Relaxed structures: AuSn2 with Pb on 2 of 16 Sn sites

The cell and atoms relaxed within their starting symmetry. The learned potential PET-MAD chose the sites of any additives.

The crystal (Au8Pb2Sn14), relaxed in r2SCAN:
{"group": "P2_1", "cell": {"a": 6.979, "b": 12.113, "c": 7.115, "beta": 90.45}, "sites": [["Au", "2a", 0.2268, 0.1178, 0.3939], ["Au", "2a", 0.2405, 0.6205, 0.1172], ["Au", "2a", 0.2581, 0.3718, 0.8792], ["Au", "2a", 0.2639, 0.883, 0.6254], ["Pb", "2a", 0.3974, 0.5843, 0.7502], ["Sn", "2a", 0.1022, 0.4145, 0.2323], ["Sn", "2a", 0.1032, 0.9121, 0.2639], ["Sn", "2a", 0.1173, 0.1701, 0.0275], ["Sn", "2a", 0.1228, 0.6819, 0.4703], ["Sn", "2a", 0.3744, 0.3255, 0.5112], ["Sn", "2a", 0.3763, 0.8281, 0.9893], ["Sn", "2a", 0.392, 0.0904, 0.7497]]}
